Relaxed structures: Rh(111) on MoN(10−11) (δ-MoN structure)

The metal film is strained to fit the substrate, and the learned potential PET-MAD placed it. DFT then relaxed the substrate's upper half and the film's two nearest planes, with the rest of the film rigid.

The substrate's slab alone (72 Mo and 72 N atoms), relaxed in r2SCAN+rVV10:
144
Lattice="-10.0684 5.3475 0 -3.948 -10.6949 0 0 0 29.4193" pbc="T T F"
N -8.979 -6.489 5.5
N -10.013 -3.821 5.521
N -1.985 -3.822 5.521
N -11.019 -1.142 5.5
N -2.991 -1.142 5.5
N -4.025 1.526 5.521
Mo -5.889 -8.374 5.948
Mo -7.929 -3.026 5.948
Mo -9.969 2.321 5.948
N -3.917 -7.619 6.035
Mo -10.819 -5.67 5.96
Mo -6.925 -5.705 5.964
Mo -2.791 -5.67 5.96
N -12.954 -4.945 6.04
N -4.926 -4.945 6.04
Mo -11.844 -2.978 5.959
Mo -3.816 -2.978 5.959
N -5.957 -2.271 6.035
Mo -8.965 -0.358 5.964
Mo -0.937 -0.358 5.964
Mo -4.831 -0.323 5.96
N -6.966 0.403 6.04
Mo -5.856 2.369 5.959
N -7.997 3.076 6.035
N -6.948 -7.266 7.401
N -7.985 -4.558 7.403
N -8.989 -1.918 7.401
N -0.96 -1.918 7.401
N -10.025 0.79 7.403
N -1.997 0.79 7.403
Mo -3.949 -9.185 7.502
Mo -4.981 -6.474 7.509
Mo -5.989 -3.837 7.502
Mo -7.021 -1.127 7.509
Mo -8.029 1.51 7.502
Mo -9.062 4.221 7.509
Mo -9.021 -6.511 7.582
Mo -10.037 -3.823 7.6
Mo -2.009 -3.823 7.6
Mo -11.061 -1.164 7.582
Mo -3.033 -1.164 7.582
Mo -4.049 1.525 7.6
N -10.971 -5.715 8.037
N -2.943 -5.715 8.037
N -11.995 -3.05 8.037
N -3.966 -3.05 8.037
N -4.983 -0.368 8.037
N -6.006 2.297 8.037
N -4.725 -7.934 9.15
N -6.765 -2.587 9.15
N -8.805 2.761 9.15
N -13.87 -5.287 9.165
N -5.841 -5.287 9.165
N -7.881 0.061 9.165
Mo -6.732 -7.289 9.602
Mo -11.807 -4.519 9.644
Mo -3.779 -4.519 9.644
Mo -7.836 -4.395 9.602
Mo -8.772 -1.941 9.602
Mo -0.744 -1.941 9.602
Mo -5.819 0.829 9.644
Mo -9.876 0.952 9.602
Mo -1.848 0.952 9.602
Mo -2.718 -7.163 9.653
Mo -4.758 -1.815 9.653
Mo -6.798 3.532 9.653
N -8.724 -6.391 9.768
N -10.764 -1.044 9.768
N -2.736 -1.044 9.768
N -9.87 -3.765 9.885
N -1.842 -3.766 9.885
N -3.882 1.582 9.885
N -11.9 -6.087 11.132
N -3.872 -6.087 11.132
N -12.877 -3.375 11.139
N -4.849 -3.375 11.139
N -5.912 -0.739 11.132
N -6.889 1.972 11.139
Mo -4.841 -8.049 11.316
Mo -8.877 -7.897 11.313
Mo -9.86 -5.376 11.308
Mo -13.946 -5.258 11.3
Mo -5.918 -5.258 11.3
Mo -6.881 -2.701 11.316
Mo -10.917 -2.549 11.313
Mo -2.888 -2.549 11.313
Mo -11.9 -0.029 11.308
Mo -3.871 -0.029 11.308
Mo -7.958 0.09 11.3
Mo -8.921 2.646 11.316
N -6.811 -7.203 11.767
N -7.895 -4.543 11.78
N -8.851 -1.856 11.767
N -0.823 -1.856 11.767
N -9.935 0.804 11.78
N -1.907 0.804 11.78
N -9.707 -6.772 12.942
N -10.686 -4.08 12.88
N -2.658 -4.08 12.88
N -11.747 -1.425 12.942
N -3.718 -1.425 12.942
N -4.698 1.267 12.88
Mo -6.636 -8.658 13.449
Mo -7.661 -6.001 13.428
Mo -11.668 -5.932 13.35
Mo -3.64 -5.932 13.35
Mo -12.649 -3.357 13.352
Mo -4.621 -3.357 13.352
Mo -8.677 -3.31 13.449
Mo -9.701 -0.654 13.428
Mo -1.673 -0.654 13.428
Mo -5.68 -0.584 13.35
Mo -10.717 2.037 13.449
Mo -6.661 1.99 13.352
N -4.639 -7.912 13.531
N -13.722 -5.23 13.524
N -5.694 -5.23 13.524
N -6.679 -2.565 13.531
N -7.734 0.117 13.524
N -8.72 2.783 13.531
N -7.701 -7.533 14.907
N -8.716 -4.869 14.906
N -9.741 -2.186 14.907
N -1.713 -2.186 14.907
N -10.756 0.478 14.906
N -2.728 0.478 14.906
Mo -4.699 -9.447 14.989
Mo -9.84 -6.82 14.985
Mo -5.709 -6.788 14.977
Mo -10.861 -4.153 14.987
Mo -2.833 -4.153 14.987
Mo -6.739 -4.099 14.989
Mo -11.88 -1.473 14.985
Mo -3.852 -1.473 14.985
Mo -7.749 -1.44 14.977
Mo -8.779 1.248 14.989
Mo -4.873 1.195 14.987
Mo -9.789 3.907 14.977
N -11.684 -5.991 15.433
N -3.656 -5.991 15.433
N -12.696 -3.323 15.435
N -4.668 -3.323 15.435
N -5.696 -0.643 15.433
N -6.708 2.024 15.435

The strained film alone (80 Rh atoms), relaxed in r2SCAN+rVV10:
80
Lattice="-10.0684 5.3475 0 -3.948 -10.6949 0 0 0 29.4193" pbc="T T F"
Rh -4.964 -10.065 17.854
Rh -7.481 -8.728 17.854
Rh -9.998 -7.391 17.854
Rh -5.181 -7.391 17.854
Rh -12.515 -6.054 17.854
Rh -7.698 -6.054 17.854
Rh -2.881 -6.054 17.854
Rh -10.215 -4.718 17.854
Rh -5.398 -4.717 17.854
Rh -12.732 -3.381 17.854
Rh -7.915 -3.381 17.854
Rh -3.098 -3.381 17.854
Rh -10.432 -2.044 17.854
Rh -5.616 -2.044 17.854
Rh -0.798 -2.044 17.854
Rh -8.133 -0.707 17.854
Rh -3.316 -0.707 17.854
Rh -10.65 0.63 17.854
Rh -5.833 0.63 17.854
Rh -8.35 1.967 17.854
Rh -5.899 -8.787 19.984
Rh -8.416 -7.45 19.984
Rh -3.599 -7.45 19.984
Rh -10.933 -6.113 19.984
Rh -6.116 -6.113 19.984
Rh -13.45 -4.776 19.984
Rh -8.633 -4.776 19.984
Rh -3.816 -4.776 19.984
Rh -11.15 -3.44 19.984
Rh -6.333 -3.439 19.984
Rh -1.516 -3.439 19.984
Rh -8.85 -2.103 19.984
Rh -4.033 -2.103 19.984
Rh -11.367 -0.766 19.984
Rh -6.55 -0.766 19.984
Rh -1.734 -0.766 19.984
Rh -9.067 0.571 19.984
Rh -4.251 0.571 19.984
Rh -6.768 1.908 19.984
Rh -9.285 3.245 19.984
Rh -4.309 -8.837 22.098
Rh -6.827 -7.5 22.098
Rh -9.344 -6.164 22.098
Rh -4.527 -6.164 22.098
Rh -11.861 -4.827 22.098
Rh -7.044 -4.827 22.098
Rh -2.227 -4.827 22.098
Rh -9.561 -3.49 22.098
Rh -4.744 -3.49 22.098
Rh -12.078 -2.153 22.098
Rh -7.261 -2.153 22.098
Rh -2.444 -2.153 22.098
Rh -9.778 -0.816 22.098
Rh -4.961 -0.816 22.098
Rh -7.478 0.521 22.098
Rh -2.661 0.521 22.098
Rh -9.995 1.858 22.098
Rh -5.178 1.858 22.098
Rh -7.696 3.195 22.098
Rh -10.213 4.531 22.098
Rh -5.221 -7.5 24.285
Rh -7.738 -6.163 24.285
Rh -2.921 -6.163 24.285
Rh -10.255 -4.827 24.285
Rh -5.438 -4.827 24.285
Rh -12.772 -3.49 24.285
Rh -7.955 -3.49 24.285
Rh -3.138 -3.49 24.285
Rh -10.472 -2.153 24.285
Rh -5.655 -2.153 24.285
Rh -0.838 -2.153 24.285
Rh -8.172 -0.816 24.285
Rh -3.356 -0.816 24.285
Rh -10.69 0.521 24.285
Rh -5.873 0.521 24.285
Rh -1.056 0.521 24.285
Rh -8.39 1.858 24.285
Rh -3.573 1.858 24.285
Rh -6.09 3.195 24.285
Rh -8.607 4.531 24.285
